Relaxed crystal structures

SrCa3Cu (P21/m), relaxed in r2SCAN:
{"group": "P2_1/m", "cell": {"a": 10.042, "b": 4.211, "c": 10.019, "beta": 113.76}, "sites": [["Sr", "2e", 0.1369, 0.25, 0.4121], ["Ca", "2e", 0.2374, 0.25, 0.8347], ["Ca", "2e", 0.5016, 0.25, 0.27], ["Ca", "2e", 0.8354, 0.25, 0.9076], ["Cu", "2e", 0.5553, 0.25, 0.98]]}

SrMgCu4 (F-43m), relaxed in r2SCAN:
{"group": "F-43m", "cell": {"a": 7.349}, "sites": [["Sr", "4a", 0, 0, 0], ["Mg", "4c", 0.25, 0.25, 0.25], ["Cu", "16e", 0.6228, 0.6228, 0.6228]]}

Ca4Cu3Al (Pmm2), relaxed in r2SCAN:
{"group": "Pmm2", "cell": {"a": 4.261, "b": 4.264, "c": 10.953}, "sites": [["Ca", "1a", 0, 0, 0], ["Ca", "1b", 0, 0.5, 0.301], ["Ca", "1c", 0.5, 0, 0.5085], ["Ca", "1d", 0.5, 0.5, 0.7839], ["Cu", "1a", 0, 0, 0.7003], ["Cu", "1b", 0, 0.5, 0.5919], ["Cu", "1c", 0.5, 0, 0.2069], ["Al", "1d", 0.5, 0.5, 0.0922]]}

CaCu2Al (P63/mmc), relaxed in r2SCAN:
{"group": "P6_3/mmc", "cell": {"a": 4.215, "c": 9.99}, "sites": [["Ca", "2c", "1/3", "2/3", 0.25], ["Cu", "4f", "1/3", "2/3", 0.5375], ["Al", "2a", 0, 0, 0]]}

CaCu2Al (R-3m), relaxed in r2SCAN:
{"group": "R-3m", "cell": {"a": 5.357, "c": 24.549}, "sites": [["Ca", "3a", 0, 0, 0], ["Ca", "6c", 0, 0, 0.1406], ["Al", "3b", 0, 0, 0.5], ["Al", "6c", 0, 0, 0.3328], ["Cu", "18h", 0.5, 0.5, 0.0812]]}

Ca3Cu2Zn3 (Cmcm), relaxed in r2SCAN:
{"group": "Cmcm", "cell": {"a": 4.422, "b": 10.321, "c": 14.747}, "sites": [["Ca", "4c", 0, 0.1149, 0.25], ["Ca", "8f", 0, 0.4091, 0.1064], ["Cu", "8f", 0, 0.2938, 0.5965], ["Zn", "4c", 0, 0.8124, 0.25], ["Zn", "8f", 0, 0.124, 0.0373]]}
